Relaxed structures: GaAs0.0625P0.9375/AlAs0.1875P0.8125 on GaAs0.5625P0.4375(110)

Each layer is strained to the substrate's lattice, and an alloy is one quasirandom cell.

Bulk GaAs0.0625P0.9375, strained in its (110) plane (GaAs0.0625P0.9375), relaxed in r2SCAN+rVV10:
{"group": "Pmm2", "cell": {"a": 7.632, "b": 7.859, "c": 11.114}, "sites": [["As", "1b", 0, 0.5, 0.1259], ["Ga", "2e", 0.2504, 0, 0.9993], ["Ga", "2e", 0.251, 0, 0.5], ["Ga", "2f", 0.25, 0.5, 0.4994], ["Ga", "2f", 0.2554, 0.5, 0.9956], ["Ga", "2g", 0, 0.2447, 0.2522], ["Ga", "2g", 0, 0.2499, 0.749], ["Ga", "2h", 0.5, 0.2489, 0.7482], ["Ga", "2h", 0.5, 0.2499, 0.2491], ["P", "1a", 0, 0, 0.126], ["P", "1a", 0, 0, 0.6258], ["P", "1b", 0, 0.5, 0.626], ["P", "1c", 0.5, 0, 0.126], ["P", "1c", 0.5, 0, 0.6259], ["P", "1d", 0.5, 0.5, 0.1256], ["P", "1d", 0.5, 0.5, 0.626], ["P", "4i", 0.2509, 0.249, 0.8749], ["P", "4i", 0.251, 0.2492, 0.3769]]}

Bulk AlAs0.1875P0.8125, strained in its (110) plane (16 Al, 3 As and 13 P atoms), relaxed in r2SCAN+rVV10:
32
Lattice="7.8588 0 0 0 11.114 0 0 0 7.732" pbc="T T T"
Al 7.816 5.552 0.926
Al 0 11.073 0.926
Al 3.93 0.002 0.958
As 1.978 4.175 0.953
P 5.878 4.172 0.952
Al 3.97 5.597 0.958
P 1.979 9.731 0.952
P 5.88 9.731 0.952
P 3.938 1.382 2.906
As 7.851 1.385 2.905
Al 2.007 2.77 2.941
Al 5.853 2.806 2.902
P 3.936 6.963 2.908
As 7.853 6.965 2.908
Al 2.006 8.364 2.899
Al 5.854 8.373 2.905
P 1.979 4.174 4.848
P 5.88 4.174 4.847
Al 3.932 5.561 4.842
P 1.979 9.73 4.847
P 5.88 9.731 4.847
Al 3.936 11.108 4.841
Al 7.857 5.517 4.873
Al 7.853 11.064 4.872
Al 1.972 2.726 6.726
P 3.937 1.384 6.76
P 7.851 1.383 6.759
Al 5.885 2.762 6.763
P 3.936 6.965 6.757
P 7.852 6.964 6.757
Al 1.973 8.321 6.765
Al 5.886 8.329 6.759

A superlattice of the two layers (32 Al, 8 As, 32 Ga and 56 P atoms), relaxed in r2SCAN:
128
Lattice="7.8588 0 0 0 11.114 0 0 0 30.7276" pbc="T T T"
P 1.971 4.189 0.935
P 5.888 4.189 0.927
Ga 3.928 5.556 0.933
P 1.973 9.716 0.925
P 5.886 9.716 0.927
Ga 0 11.063 0.897
Ga 3.93 11.1 0.943
Ga 0.001 5.551 0.954
As 0 1.398 2.847
Ga 5.851 2.803 2.847
P 3.93 6.954 2.849
Ga 1.965 8.324 2.849
Ga 5.893 8.324 2.85
P 3.929 1.397 2.851
Ga 2.008 2.804 2.85
P 0 6.957 2.858
P 1.971 4.186 4.767
P 5.887 4.186 4.767
Ga 0 5.548 4.763
Ga 3.929 5.556 4.767
P 1.973 9.721 4.766
P 5.886 9.721 4.766
Ga 0 11.064 4.798
Ga 3.929 11.105 4.764
P 0 1.393 6.669
P 3.929 1.397 6.671
Ga 1.966 2.766 6.667
Ga 5.893 2.767 6.67
P 0 6.955 6.671
P 3.93 6.954 6.671
Ga 1.972 8.315 6.671
Ga 5.886 8.315 6.669
Ga -0.001 11.065 8.541
P 1.971 4.188 8.565
P 5.887 4.186 8.574
Ga 0 5.548 8.579
Ga 3.929 5.556 8.575
P 1.972 9.721 8.576
P 5.886 9.72 8.573
Ga 3.929 11.105 8.579
As 0 1.399 10.494
P 3.928 1.399 10.49
Ga 2.007 2.806 10.481
Ga 5.851 2.804 10.493
P 0 6.954 10.486
P 3.928 6.952 10.494
Ga 1.965 8.323 10.494
Ga 5.893 8.32 10.488
P 1.97 4.188 12.396
P 5.888 4.19 12.412
Ga -0.001 5.554 12.396
Ga 3.929 5.559 12.415
P 1.972 9.72 12.413
P 5.886 9.722 12.399
Ga 3.932 11.1 12.398
Ga 7.855 11.062 12.444
P 3.936 1.386 14.305
P 7.851 1.385 14.319
Ga 1.969 2.733 14.266
Ga 5.889 2.766 14.31
P 3.936 6.968 14.32
P 7.85 6.969 14.302
Ga 1.973 8.323 14.325
Ga 5.885 8.334 14.31
Al 3.93 0.007 16.232
As 1.978 4.179 16.23
P 5.878 4.173 16.233
Al 3.972 5.596 16.239
Al 7.813 5.551 16.193
P 1.979 9.738 16.237
P 5.879 9.738 16.233
Al 0 11.074 16.209
P 3.938 1.385 18.182
As 7.851 1.388 18.184
Al 2.007 2.77 18.216
Al 5.853 2.806 18.178
P 3.936 6.965 18.185
As 7.853 6.966 18.176
Al 2.007 8.365 18.175
Al 5.853 8.374 18.18
P 1.979 4.177 20.121
P 5.88 4.177 20.12
Al 7.857 5.519 20.143
Al 3.932 5.562 20.116
P 1.979 9.732 20.12
P 5.88 9.733 20.12
Al 3.936 11.109 20.115
Al 7.854 11.065 20.147
P 3.937 1.387 22.031
P 7.851 1.386 22.03
Al 1.972 2.729 22.001
Al 5.886 2.763 22.033
P 3.936 6.967 22.029
P 7.853 6.965 22.028
Al 1.973 8.322 22.035
Al 5.887 8.33 22.03
Al 7.817 5.555 23.93
P 1.979 9.733 23.95
Al 0.001 11.074 23.925
Al 3.93 0.003 23.958
As 1.979 4.177 23.961
P 5.879 4.175 23.951
Al 3.97 5.598 23.959
P 5.881 9.733 23.953
P 3.939 1.383 25.905
As 7.851 1.387 25.901
Al 2.007 2.769 25.949
Al 5.854 2.806 25.896
P 3.937 6.968 25.903
As 7.853 6.968 25.913
Al 2.007 8.367 25.895
Al 5.854 8.378 25.907
Al 3.933 0.002 27.844
P 5.88 4.173 27.837
Al 3.931 5.559 27.83
P 1.98 9.735 27.837
P 1.98 4.174 27.858
Al -0.001 5.513 27.875
P 5.879 9.735 27.851
Al 7.856 11.069 27.868
P 0.001 1.397 29.746
P 3.929 6.952 29.742
Al 1.972 8.312 29.742
Al 5.887 8.308 29.749
P 3.929 1.4 29.761
Al 1.969 2.762 29.766
Al 5.89 2.763 29.754
P 0.001 6.95 29.761
